Relaxed structures from a DFT study of interstitial Cu at the coherent twin boundary on (111) in Si (Fd-3m)

They can include metastable forms, forms that only their symmetry keeps from distorting, and reference structures, such as a clean host or a free molecule. Many lattices were held, and may come from another functional. Learned potentials proposed many of the starting structures, and made any amorphous part.

A periodic cell with the fault and a point defect at one site (1 Cu and 288 Si atoms, charge +1), relaxed in r2SCAN:
289
Lattice="11.54 -6.6626 0 0 13.3252 0 0 0 37.7229" pbc="T T T"
Si 5.773 -3.332 2.331
Si 9.612 -3.326 2.321
Si 0 -0.001 2.326
Si 3.852 -0.001 2.326
Si 7.696 0 2.331
Si 1.926 3.335 2.326
Si 5.781 3.337 2.319
Si 9.621 3.332 2.329
Si 0.002 6.664 2.331
Si 3.849 6.663 2.331
Si 7.697 6.665 2.329
Si 1.927 9.986 2.321
Si 7.697 -4.441 3.115
Si 11.536 -4.437 3.094
Si 5.773 -1.112 3.114
Si 9.62 -1.11 3.115
Si 3.858 2.226 3.091
Si 7.699 2.222 3.111
Si 1.925 5.553 3.114
Si 5.775 5.554 3.111
Si 9.618 5.552 3.114
Si 0.003 8.884 3.115
Si 3.85 8.884 3.115
Si 1.926 12.207 3.094
Si 11.523 -4.428 5.445
Si 3.883 2.241 5.441
Si 1.927 12.192 5.445
Si 7.698 -4.44 5.471
Si 5.775 -1.112 5.469
Si 9.618 -1.107 5.471
Si 7.704 2.225 5.465
Si 1.925 5.556 5.469
Si 5.779 5.558 5.465
Si 9.617 5.552 5.469
Si 0.005 8.885 5.471
Si 3.851 8.882 5.471
Si 1.938 1.118 6.113
Si 5.785 1.11 6.246
Si 3.854 4.453 6.246
Si 3.852 -2.221 6.256
Si 7.698 -2.22 6.257
Si 9.622 1.113 6.256
Si 0.003 4.445 6.256
Si 7.695 4.442 6.257
Si 1.927 7.775 6.257
Si 5.776 7.775 6.256
Si 9.619 7.77 6.256
Si -0.001 11.107 6.256
Si 1.878 1.085 8.428
Si 7.685 -2.218 8.61
Si 11.503 -2.215 8.613
Si 5.791 1.12 8.598
Si 9.617 1.113 8.61
Si 7.693 4.441 8.611
Si 11.535 4.434 8.611
Si 3.866 4.454 8.598
Si 1.922 7.764 8.61
Si 5.773 7.772 8.61
Si 9.608 7.772 8.611
Si 3.833 11.069 8.614
Si 3.881 -0.025 9.345
Si 1.918 3.373 9.346
Si 9.597 -3.339 9.408
Si 7.7 0 9.407
Si 11.537 0.003 9.408
Si 5.77 3.331 9.407
Si 9.612 3.33 9.407
Si 3.85 6.667 9.407
Si 7.691 6.658 9.407
Si 11.539 6.661 9.389
Si 1.908 9.98 9.409
Si 5.771 9.989 9.408
Cu 2.458 1.417 10.594
Si 9.597 -3.339 11.779
Si 3.881 -0.026 11.842
Si 7.7 0 11.781
Si 11.537 0.003 11.781
Si 5.77 3.331 11.781
Si 9.612 3.33 11.781
Si 1.918 3.373 11.842
Si 3.85 6.667 11.781
Si 7.69 6.658 11.781
Si 11.538 6.661 11.799
Si 1.908 9.98 11.779
Si 5.771 9.989 11.781
Si 7.685 -2.218 12.578
Si 11.502 -2.216 12.575
Si 5.791 1.12 12.59
Si 9.617 1.112 12.578
Si 7.692 4.441 12.577
Si 11.535 4.434 12.577
Si 3.865 4.454 12.59
Si 1.922 7.763 12.578
Si 5.773 7.772 12.578
Si 9.608 7.772 12.577
Si 3.833 11.069 12.575
Si 1.878 1.085 12.76
Si 3.852 -2.221 14.932
Si 7.697 -2.221 14.931
Si 5.784 1.11 14.943
Si 9.622 1.113 14.932
Si 0.003 4.445 14.932
Si 7.695 4.442 14.931
Si 3.854 4.453 14.942
Si 1.927 7.775 14.931
Si 5.775 7.775 14.932
Si 9.619 7.77 14.932
Si -0.001 11.107 14.932
Si 1.938 1.118 15.074
Si 7.697 -4.44 15.717
Si 11.522 -4.429 15.743
Si 5.775 -1.112 15.719
Si 9.618 -1.107 15.717
Si 3.883 2.241 15.747
Si 7.703 2.225 15.723
Si 1.925 5.556 15.719
Si 5.779 5.558 15.723
Si 9.617 5.552 15.719
Si 0.004 8.885 15.717
Si 3.851 8.882 15.717
Si 1.927 12.192 15.743
Si 7.696 -4.441 18.073
Si 11.535 -4.437 18.094
Si 5.773 -1.112 18.074
Si 9.62 -1.11 18.073
Si 3.858 2.226 18.097
Si 7.699 2.222 18.077
Si 1.925 5.553 18.074
Si 5.775 5.554 18.077
Si 9.618 5.552 18.075
Si 0.003 8.884 18.073
Si 3.85 8.884 18.073
Si 1.926 12.207 18.094
Si 5.773 -3.332 18.857
Si 9.612 -3.327 18.867
Si 0 -0.001 18.862
Si 3.852 -0.001 18.862
Si 7.696 0 18.857
Si 1.926 3.335 18.862
Si 5.781 3.336 18.869
Si 9.621 3.332 18.859
Si 0.002 6.664 18.857
Si 3.849 6.663 18.857
Si 7.697 6.664 18.859
Si 1.926 9.986 18.867
Si 5.772 -3.332 21.213
Si 9.616 -3.33 21.219
Si 0.001 -0.001 21.216
Si 3.85 -0.001 21.216
Si 7.696 0 21.212
Si 1.926 3.332 21.216
Si 5.776 3.333 21.221
Si 9.62 3.331 21.214
Si 0.002 6.663 21.213
Si 3.849 6.663 21.212
Si 7.696 6.663 21.214
Si 1.926 9.99 21.219
Si 9.618 -5.552 21.998
Si 3.849 -2.222 21.997
Si 7.693 -2.22 21.999
Si 1.925 1.11 21.996
Si 5.773 1.11 21.997
Si 9.619 1.11 21.995
Si 0.002 4.443 21.997
Si 3.85 4.443 21.997
Si 7.699 4.443 21.999
Si 1.926 7.77 21.999
Si 5.772 7.773 21.995
Si 0.003 11.103 21.998
Si 9.619 1.11 24.35
Si 5.772 7.773 24.35
Si 9.619 -5.552 24.351
Si 3.849 -2.222 24.351
Si 7.694 -2.221 24.352
Si 1.926 1.11 24.35
Si 5.773 1.11 24.351
Si 0.002 4.442 24.351
Si 3.849 4.442 24.351
Si 7.697 4.442 24.352
Si 1.926 7.771 24.352
Si 0.002 11.104 24.351
Si 7.695 -4.442 25.132
Si 1.926 -1.111 25.132
Si 5.771 -1.111 25.134
Si 9.618 -1.111 25.132
Si 0.002 2.221 25.132
Si 3.849 2.221 25.131
Si 7.696 2.221 25.132
Si 1.925 5.551 25.134
Si 5.773 5.552 25.132
Si 9.62 5.552 25.134
Si 0.002 8.883 25.132
Si 3.849 8.883 25.132
Si 7.695 -4.442 27.484
Si 1.926 -1.111 27.484
Si 5.772 -1.111 27.485
Si 9.619 -1.111 27.484
Si 0.002 2.221 27.484
Si 3.849 2.221 27.483
Si 7.696 2.221 27.484
Si 1.926 5.552 27.485
Si 5.773 5.552 27.484
Si 9.62 5.552 27.485
Si 0.002 8.883 27.484
Si 3.849 8.883 27.484
Si 5.772 -3.332 28.27
Si 9.619 -3.332 28.269
Si 0.003 0 28.27
Si 3.849 0 28.269
Si 7.696 0 28.269
Si 1.926 3.331 28.269
Si 5.772 3.331 28.269
Si 9.619 3.331 28.269
Si 0.002 6.662 28.269
Si 3.849 6.662 28.269
Si 7.696 6.662 28.269
Si 1.926 9.994 28.269
Si 5.772 -3.332 30.642
Si 9.619 -3.332 30.642
Si 0.003 0 30.642
Si 3.848 0 30.642
Si 7.695 0 30.642
Si 1.926 3.331 30.642
Si 5.772 3.331 30.642
Si 9.619 3.331 30.642
Si 0.002 6.662 30.642
Si 3.849 6.662 30.642
Si 7.696 6.662 30.642
Si 1.925 9.994 30.642
Si 7.696 -4.442 31.427
Si 1.926 -1.111 31.427
Si 5.772 -1.11 31.426
Si 9.619 -1.111 31.427
Si 0.002 2.221 31.427
Si 3.849 2.221 31.428
Si 7.696 2.221 31.427
Si 1.926 5.552 31.426
Si 5.773 5.552 31.427
Si 9.62 5.552 31.426
Si 0.002 8.883 31.427
Si 3.849 8.883 31.427
Si 7.695 -4.442 33.779
Si 1.926 -1.111 33.779
Si 5.772 -1.11 33.777
Si 9.618 -1.111 33.779
Si 0.002 2.221 33.779
Si 3.849 2.221 33.78
Si 7.696 2.221 33.779
Si 1.926 5.551 33.777
Si 5.773 5.552 33.779
Si 9.62 5.552 33.777
Si 0.002 8.883 33.779
Si 3.849 8.883 33.779
Si 9.619 -5.552 34.56
Si 3.849 -2.221 34.56
Si 7.694 -2.22 34.559
Si 1.926 1.11 34.561
Si 5.773 1.11 34.56
Si 9.619 1.11 34.561
Si 0.002 4.442 34.56
Si 3.849 4.442 34.56
Si 7.697 4.442 34.559
Si 1.926 7.771 34.559
Si 5.772 7.773 34.561
Si 0.002 11.104 34.56
Si 9.619 -5.552 36.913
Si 3.85 -2.222 36.914
Si 7.693 -2.22 36.912
Si 1.926 1.11 36.915
Si 5.774 1.11 36.914
Si 9.619 1.11 36.916
Si 0.002 4.443 36.914
Si 3.85 4.443 36.914
Si 7.699 4.443 36.912
Si 1.925 7.77 36.912
Si 5.772 7.773 36.916
Si 0.003 11.103 36.913
Si 5.773 -3.332 37.699
Si 9.616 -3.33 37.692
Si 0.002 -0.001 37.695
Si 3.85 -0.001 37.695
Si 7.696 0 37.699
Si 1.926 3.332 37.695
Si 5.776 3.333 37.69
Si 9.62 3.331 37.697
Si 0.002 6.663 37.699
Si 3.849 6.663 37.699
Si 7.696 6.663 37.697
Si 1.926 9.99 37.692

A periodic cell with the fault and a point defect at one site (1 Cu and 288 Si atoms, charge +1), relaxed in r2SCAN:
289
Lattice="11.54 -6.6626 0 0 13.3252 0 0 0 37.7229" pbc="T T T"
Si 5.773 -3.331 2.33
Si 9.619 -3.331 2.331
Si 0.002 0.001 2.331
Si 3.848 0.001 2.33
Si 7.696 0 2.33
Si 1.925 3.332 2.331
Si 5.771 3.332 2.33
Si 9.619 3.333 2.33
Si 0.002 6.663 2.33
Si 3.848 6.663 2.33
Si 7.696 6.664 2.33
Si 1.925 9.995 2.33
Si 7.696 -4.441 3.114
Si 1.925 -1.109 3.114
Si 5.771 -1.109 3.112
Si 9.619 -1.11 3.114
Si 0.002 2.222 3.114
Si 3.848 2.221 3.114
Si 7.695 2.222 3.11
Si 1.925 5.553 3.114
Si 5.773 5.553 3.112
Si 9.619 5.554 3.114
Si 0.002 8.883 3.112
Si 3.849 8.884 3.11
Si 7.695 -4.441 5.469
Si 1.926 -1.11 5.469
Si 5.769 -1.108 5.466
Si 9.618 -1.109 5.469
Si 0.002 2.222 5.469
Si 3.849 2.221 5.469
Si 7.695 2.222 5.463
Si 1.925 5.554 5.469
Si 5.774 5.555 5.466
Si 9.618 5.553 5.469
Si 0.002 8.881 5.466
Si 3.848 8.884 5.463
Si 3.848 -2.222 6.249
Si 7.692 -2.218 6.245
Si 5.774 1.113 6.249
Si 9.616 1.112 6.249
Si 3.851 4.444 6.245
Si 7.695 4.44 6.249
Si 1.927 7.775 6.249
Si 5.77 7.775 6.249
Si 0.002 11.102 6.245
Si 9.619 -5.551 6.253
Si 1.924 1.112 6.253
Si 0.002 4.442 6.253
Si 9.616 -5.552 8.608
Si 7.681 -2.212 8.596
Si 1.926 1.11 8.608
Si 5.776 1.115 8.602
Si 9.612 1.113 8.602
Si 0.001 4.444 8.608
Si 7.695 4.437 8.602
Si 3.861 4.45 8.596
Si 1.93 7.776 8.602
Si 5.766 7.777 8.602
Si 0.001 11.09 8.596
Si 3.847 11.099 8.602
Si 5.77 -3.33 9.398
Si 9.604 -3.323 9.38
Si 3.854 -0.003 9.375
Si 7.694 0.001 9.398
Si 1.938 3.34 9.379
Si 5.772 3.333 9.398
Si 9.618 3.331 9.398
Si 0.001 6.67 9.375
Si 3.849 6.664 9.398
Si 7.689 6.66 9.375
Si 1.925 9.993 9.398
Si 0.001 13.31 9.38
Si 3.883 -0.02 11.74
Si 7.659 6.642 11.74
Si 0.001 6.704 11.74
Si 9.529 -3.28 11.755
Si 7.693 0.009 11.772
Si 5.779 3.329 11.772
Si 9.61 3.325 11.772
Si 2.011 3.382 11.755
Si 3.849 6.672 11.772
Si 1.931 9.989 11.772
Si 5.761 9.991 11.772
Si 0.001 13.224 11.755
Cu 11.538 -4.442 11.987
Si 7.641 -2.191 12.61
Si 1.993 1.07 12.591
Si 5.773 1.114 12.574
Si 9.613 1.11 12.574
Si 7.696 4.438 12.574
Si 0 4.522 12.591
Si 3.898 4.471 12.61
Si 9.547 7.733 12.591
Si 1.928 7.773 12.574
Si 5.768 7.777 12.574
Si 0 11.044 12.61
Si 3.845 11.101 12.574
Si 3.85 -2.222 14.928
Si 1.933 1.105 14.943
Si 5.772 1.109 14.928
Si 9.618 1.113 14.928
Si 7.692 4.441 14.928
Si 0.001 4.452 14.944
Si 1.924 7.775 14.928
Si 5.769 7.771 14.928
Si 9.608 7.768 14.944
Si 7.691 -2.219 14.955
Si 3.85 4.443 14.955
Si 0.001 11.101 14.955
Si 5.765 -1.108 15.723
Si 9.615 -1.103 15.724
Si 0.001 2.221 15.704
Si 3.855 2.218 15.724
Si 7.694 2.221 15.713
Si 9.612 5.546 15.724
Si 1.926 5.56 15.724
Si 5.776 5.555 15.723
Si 0.001 8.877 15.723
Si 3.847 8.883 15.713
Si 7.686 8.881 15.724
Si 1.93 12.209 15.724
Si 1.926 -1.112 18.078
Si 5.769 -1.11 18.077
Si 9.617 -1.109 18.078
Si 0.001 2.22 18.065
Si 3.849 2.219 18.078
Si 7.694 2.22 18.069
Si 1.924 5.553 18.078
Si 5.773 5.553 18.077
Si 9.616 5.55 18.078
Si 0.001 8.881 18.077
Si 3.847 8.883 18.07
Si 7.692 8.882 18.078
Si 9.618 -3.332 18.854
Si 0.001 0 18.854
Si 3.847 -0.001 18.862
Si 7.692 0.001 18.857
Si 1.924 3.33 18.854
Si 5.773 3.331 18.857
Si 9.616 3.328 18.857
Si 0.001 6.662 18.862
Si 3.849 6.663 18.857
Si 7.694 6.662 18.862
Si 1.925 9.991 18.857
Si 5.768 9.993 18.858
Si 5.77 -3.333 21.212
Si 9.618 -3.333 21.21
Si 0.001 0 21.21
Si 3.847 -0.001 21.215
Si 7.694 -0.001 21.212
Si 1.923 3.329 21.21
Si 5.771 3.33 21.212
Si 9.617 3.33 21.212
Si 0.001 6.661 21.215
Si 3.848 6.662 21.212
Si 7.694 6.662 21.215
Si 1.924 9.992 21.212
Si 9.618 -5.553 21.995
Si 7.694 -2.222 21.992
Si 1.923 1.109 21.995
Si 5.771 1.109 21.996
Si 9.617 1.109 21.996
Si 0.001 4.44 21.995
Si 3.847 4.44 21.992
Si 7.694 4.44 21.996
Si 1.924 7.772 21.996
Si 5.77 7.772 21.996
Si 0.001 11.103 21.992
Si 3.847 11.103 21.996
Si 9.618 -5.554 24.349
Si 3.847 -2.223 24.35
Si 7.695 -2.223 24.347
Si 1.924 1.109 24.349
Si 5.771 1.109 24.35
Si 9.617 1.109 24.35
Si 0.001 4.44 24.349
Si 3.847 4.44 24.347
Si 7.694 4.44 24.35
Si 1.924 7.772 24.35
Si 5.771 7.772 24.35
Si 0.001 11.103 24.347
Si 7.694 -4.443 25.131
Si 5.771 -1.112 25.13
Si 9.617 -1.112 25.131
Si 0.001 2.219 25.132
Si 3.847 2.219 25.131
Si 7.694 2.219 25.132
Si 1.924 5.55 25.131
Si 5.77 5.55 25.13
Si 9.618 5.551 25.131
Si 0.001 8.882 25.13
Si 3.847 8.882 25.132
Si 1.924 12.213 25.131
Si 7.695 -4.443 27.483
Si 1.924 -1.112 27.483
Si 5.772 -1.112 27.483
Si 9.618 -1.112 27.483
Si 0.001 2.219 27.484
Si 3.848 2.22 27.483
Si 7.695 2.219 27.484
Si 1.925 5.551 27.483
Si 5.771 5.551 27.483
Si 9.618 5.551 27.483
Si 0.001 8.882 27.483
Si 3.848 8.882 27.484
Si 5.771 -3.333 28.269
Si 9.618 -3.333 28.269
Si 0.001 -0.002 28.269
Si 3.848 -0.002 28.268
Si 7.694 -0.002 28.269
Si 1.924 3.33 28.269
Si 5.771 3.33 28.269
Si 9.618 3.33 28.269
Si 0.001 6.661 28.268
Si 3.848 6.661 28.269
Si 7.694 6.661 28.268
Si 1.924 9.993 28.269
Si 5.771 -3.332 30.642
Si 9.618 -3.332 30.642
Si 0.001 -0.001 30.642
Si 3.848 -0.001 30.642
Si 7.695 -0.001 30.642
Si 1.925 3.33 30.642
Si 5.771 3.33 30.642
Si 9.618 3.33 30.642
Si 0.001 6.662 30.642
Si 3.848 6.661 30.642
Si 7.695 6.661 30.642
Si 1.925 9.993 30.642
Si 7.695 -4.443 31.428
Si 1.925 -1.111 31.428
Si 5.772 -1.111 31.428
Si 9.618 -1.111 31.428
Si 0.002 2.22 31.427
Si 3.848 2.22 31.428
Si 7.695 2.22 31.428
Si 1.925 5.551 31.428
Si 5.772 5.551 31.428
Si 9.618 5.551 31.428
Si 0.002 8.883 31.428
Si 3.848 8.883 31.428
Si 7.695 -4.443 33.78
Si 1.925 -1.111 33.78
Si 5.772 -1.111 33.78
Si 9.618 -1.111 33.78
Si 0.002 2.22 33.78
Si 3.848 2.22 33.78
Si 7.695 2.22 33.78
Si 1.925 5.552 33.78
Si 5.771 5.552 33.78
Si 9.618 5.552 33.78
Si 0.002 8.883 33.78
Si 3.848 8.883 33.78
Si 9.619 -5.552 34.562
Si 3.849 -2.221 34.562
Si 7.695 -2.221 34.562
Si 1.925 1.11 34.562
Si 5.772 1.11 34.562
Si 9.618 1.11 34.562
Si 0.002 4.441 34.562
Si 3.848 4.441 34.562
Si 7.695 4.441 34.562
Si 1.925 7.773 34.562
Si 5.772 7.773 34.562
Si 0.002 11.104 34.562
Si 9.619 -5.552 36.916
Si 3.849 -2.221 36.917
Si 7.695 -2.221 36.916
Si 1.925 1.111 36.916
Si 5.772 1.11 36.917
Si 9.618 1.111 36.917
Si 0.002 4.441 36.916
Si 3.848 4.442 36.916
Si 7.695 4.442 36.917
Si 1.925 7.773 36.917
Si 5.772 7.773 36.917
Si 0.002 11.105 36.916
Si 5.773 -3.331 37.699
Si 9.619 -3.331 37.699
Si 0.002 0 37.699
Si 3.848 0 37.698
Si 7.696 0 37.699
Si 1.925 3.331 37.699
Si 5.771 3.331 37.699
Si 9.619 3.332 37.699
Si 0.002 6.662 37.698
Si 3.848 6.662 37.699
Si 7.696 6.663 37.698
Si 1.925 9.995 37.699

A periodic cell with the fault and a point defect at one site (1 Cu and 288 Si atoms, charge +1), relaxed in r2SCAN:
289
Lattice="11.54 -6.6626 0 0 13.3252 0 0 0 37.7229" pbc="T T T"
Cu 11.532 -4.467 0.795
Si 5.771 -3.332 2.344
Si 3.855 -0.005 2.344
Si 7.694 -0.001 2.343
Si 5.772 3.33 2.344
Si 9.618 3.328 2.344
Si 0.002 6.669 2.344
Si 3.849 6.662 2.343
Si 7.688 6.657 2.344
Si 1.925 9.991 2.344
Si 9.605 -3.325 2.354
Si 1.937 3.337 2.355
Si 0.002 13.308 2.353
Si 1.938 -1.113 3.132
Si 5.776 -1.114 3.135
Si 9.623 -1.1 3.133
Si 3.856 2.21 3.133
Si 7.695 2.219 3.134
Si 5.767 5.548 3.135
Si 9.606 5.549 3.132
Si 1.921 5.563 3.132
Si 0.002 8.888 3.135
Si 3.849 8.882 3.134
Si 7.688 8.872 3.133
Si 0.001 2.22 3.206
Si 7.693 -4.441 5.488
Si 5.771 -1.112 5.488
Si 9.615 -1.111 5.488
Si 3.851 2.222 5.488
Si 7.695 2.219 5.488
Si 9.619 5.547 5.488
Si 1.928 5.552 5.488
Si 5.772 5.551 5.488
Si 0.002 8.881 5.488
Si 3.849 8.882 5.488
Si 1.924 12.21 5.488
Si 0.001 2.218 5.554
Si 3.85 -2.223 6.272
Si 7.694 -2.221 6.273
Si 1.938 1.101 6.282
Si 5.773 1.109 6.272
Si 9.618 1.11 6.273
Si 3.85 4.441 6.273
Si 7.694 4.439 6.272
Si 0.002 4.455 6.282
Si 1.926 7.773 6.273
Si 5.771 7.771 6.273
Si 9.605 7.764 6.282
Si 0.002 11.101 6.273
Si 3.848 -2.222 8.625
Si 7.694 -2.222 8.626
Si 1.927 1.108 8.634
Si 5.771 1.11 8.625
Si 9.618 1.109 8.626
Si 0.001 4.443 8.634
Si 3.849 4.441 8.626
Si 7.695 4.44 8.625
Si 1.925 7.772 8.626
Si 5.772 7.772 8.626
Si 9.616 7.771 8.634
Si 0.002 11.103 8.626
Si 5.771 -3.332 9.412
Si 9.617 -3.332 9.415
Si 3.851 -0.003 9.415
Si 7.695 -0.001 9.412
Si 1.926 3.331 9.414
Si 5.772 3.33 9.412
Si 9.618 3.33 9.412
Si 0.002 6.664 9.415
Si 3.849 6.662 9.412
Si 7.692 6.66 9.416
Si 1.925 9.993 9.412
Si 0.002 13.322 9.414
Si 5.772 -3.332 11.786
Si 9.618 -3.332 11.788
Si 0.002 -0.001 11.788
Si 3.849 -0.001 11.788
Si 7.695 0 11.786
Si 1.925 3.331 11.788
Si 5.772 3.331 11.786
Si 9.618 3.331 11.786
Si 0.002 6.663 11.789
Si 3.848 6.662 11.786
Si 7.694 6.662 11.789
Si 1.925 9.993 11.786
Si 9.618 -5.553 12.573
Si 3.848 -2.222 12.573
Si 7.694 -2.221 12.573
Si 1.925 1.11 12.573
Si 5.772 1.11 12.573
Si 9.618 1.11 12.573
Si 0.001 4.441 12.573
Si 3.849 4.441 12.572
Si 7.695 4.44 12.573
Si 1.925 7.773 12.573
Si 5.771 7.773 12.573
Si 0.001 11.103 12.573
Si 9.619 -5.552 14.926
Si 3.849 -2.221 14.926
Si 7.695 -2.221 14.926
Si 1.925 1.11 14.926
Si 5.772 1.111 14.926
Si 9.619 1.111 14.926
Si 0.002 4.442 14.926
Si 3.849 4.442 14.926
Si 7.695 4.441 14.926
Si 1.926 7.773 14.926
Si 5.772 7.773 14.926
Si 0.002 11.104 14.926
Si 7.695 -4.442 15.708
Si 1.925 -1.111 15.708
Si 5.772 -1.11 15.708
Si 9.618 -1.11 15.708
Si 0.002 2.221 15.708
Si 3.849 2.221 15.708
Si 7.695 2.221 15.708
Si 1.925 5.552 15.708
Si 5.772 5.552 15.708
Si 9.618 5.552 15.708
Si 0.002 8.883 15.708
Si 3.849 8.883 15.708
Si 7.696 -4.441 18.063
Si 1.926 -1.11 18.063
Si 5.772 -1.11 18.063
Si 9.619 -1.11 18.063
Si 0.002 2.221 18.063
Si 3.849 2.221 18.063
Si 7.696 2.221 18.063
Si 1.926 5.553 18.063
Si 5.772 5.553 18.063
Si 9.619 5.553 18.063
Si 0.002 8.884 18.063
Si 3.849 8.884 18.063
Si 5.772 -3.331 18.846
Si 9.619 -3.331 18.845
Si 0.002 0 18.845
Si 3.849 0 18.845
Si 7.695 0 18.846
Si 1.925 3.332 18.845
Si 5.772 3.332 18.845
Si 9.619 3.332 18.846
Si 0.002 6.663 18.846
Si 3.849 6.663 18.845
Si 7.695 6.663 18.845
Si 1.925 9.994 18.846
Si 5.772 -3.331 21.2
Si 9.619 -3.331 21.2
Si 0.002 0.001 21.2
Si 3.849 0.001 21.2
Si 7.696 0.001 21.2
Si 1.925 3.332 21.2
Si 5.772 3.332 21.2
Si 9.619 3.332 21.2
Si 0.002 6.663 21.2
Si 3.849 6.663 21.2
Si 7.695 6.663 21.2
Si 1.926 9.995 21.2
Si 9.619 -5.552 21.983
Si 3.849 -2.22 21.983
Si 7.695 -2.22 21.983
Si 1.925 1.111 21.983
Si 5.772 1.111 21.983
Si 9.619 1.111 21.983
Si 0.002 4.442 21.983
Si 3.849 4.442 21.983
Si 7.695 4.442 21.983
Si 1.925 7.774 21.983
Si 5.772 7.774 21.983
Si 0.002 11.105 21.983
Si 9.619 -5.552 24.338
Si 3.849 -2.221 24.338
Si 7.695 -2.221 24.338
Si 1.925 1.111 24.338
Si 5.772 1.111 24.338
Si 9.619 1.111 24.338
Si 0.002 4.442 24.338
Si 3.849 4.442 24.338
Si 7.695 4.442 24.338
Si 1.925 7.774 24.338
Si 5.772 7.773 24.338
Si 0.002 11.105 24.338
Si 7.695 -4.441 25.12
Si 1.925 -1.11 25.12
Si 5.772 -1.11 25.121
Si 9.619 -1.11 25.12
Si 0.002 2.221 25.12
Si 3.849 2.221 25.12
Si 7.695 2.221 25.12
Si 1.925 5.553 25.12
Si 5.772 5.552 25.12
Si 9.619 5.552 25.12
Si 0.002 8.884 25.121
Si 3.849 8.884 25.121
Si 7.695 -4.442 27.473
Si 1.926 -1.111 27.473
Si 5.773 -1.111 27.474
Si 9.619 -1.11 27.473
Si 0.002 2.221 27.473
Si 3.849 2.221 27.473
Si 7.696 2.221 27.474
Si 1.926 5.552 27.473
Si 5.772 5.552 27.474
Si 9.619 5.552 27.473
Si 0.002 8.884 27.474
Si 3.849 8.883 27.474
Si 5.772 -3.332 28.26
Si 9.618 -3.331 28.259
Si 0.002 0 28.259
Si 3.849 0 28.259
Si 7.696 0 28.26
Si 1.926 3.331 28.259
Si 5.772 3.331 28.26
Si 9.619 3.331 28.26
Si 0.002 6.662 28.259
Si 3.848 6.662 28.26
Si 7.695 6.662 28.259
Si 1.926 9.994 28.26
Si 5.772 -3.333 30.634
Si 9.618 -3.332 30.633
Si 0.002 -0.002 30.632
Si 3.848 -0.001 30.632
Si 7.696 -0.001 30.634
Si 1.926 3.331 30.632
Si 5.772 3.33 30.634
Si 9.618 3.33 30.634
Si 0.002 6.661 30.632
Si 3.848 6.662 30.634
Si 7.695 6.662 30.632
Si 1.926 9.993 30.634
Si 7.696 -4.443 31.42
Si 1.926 -1.111 31.42
Si 5.772 -1.111 31.418
Si 9.619 -1.111 31.42
Si 0.002 2.22 31.414
Si 3.848 2.219 31.42
Si 7.695 2.22 31.421
Si 1.925 5.551 31.42
Si 5.773 5.552 31.419
Si 9.619 5.552 31.42
Si 0.002 8.882 31.418
Si 3.849 8.883 31.421
Si 1.927 -1.113 33.773
Si 5.768 -1.11 33.77
Si 9.619 -1.11 33.773
Si 0.002 2.219 33.766
Si 3.85 2.218 33.773
Si 7.695 2.219 33.774
Si 9.616 5.549 33.773
Si 1.925 5.553 33.773
Si 5.775 5.553 33.771
Si 0.002 8.876 33.77
Si 3.849 8.882 33.774
Si 7.693 8.88 33.773
Si 7.693 -2.221 34.546
Si 3.85 4.441 34.547
Si 0.002 11.099 34.545
Si 9.623 -5.551 34.55
Si 3.849 -2.223 34.56
Si 1.922 1.111 34.55
Si 5.773 1.109 34.56
Si 9.618 1.11 34.559
Si 0.002 4.436 34.551
Si 7.694 4.439 34.559
Si 1.926 7.773 34.559
Si 5.771 7.772 34.56
Si 7.646 -2.197 36.897
Si 1.936 1.099 36.907
Si 5.768 1.111 36.914
Si 9.617 1.103 36.913
Si 7.698 4.441 36.913
Si 0 4.454 36.907
Si 3.892 4.465 36.899
Si 1.926 7.766 36.913
Si 5.774 7.773 36.914
Si 9.607 7.763 36.907
Si 0 11.042 36.896
Si 3.844 11.104 36.913
Si 9.565 -3.301 37.686
Si 3.855 -0.005 37.716
Si 7.691 0.009 37.712
Si 5.783 3.326 37.712
Si 9.607 3.319 37.712
Si 1.973 3.358 37.688
Si 0.002 6.668 37.716
Si 3.851 6.671 37.712
Si 7.689 6.657 37.716
Si 1.934 9.982 37.712
Si 5.759 9.988 37.712
Si 0.002 13.254 37.683
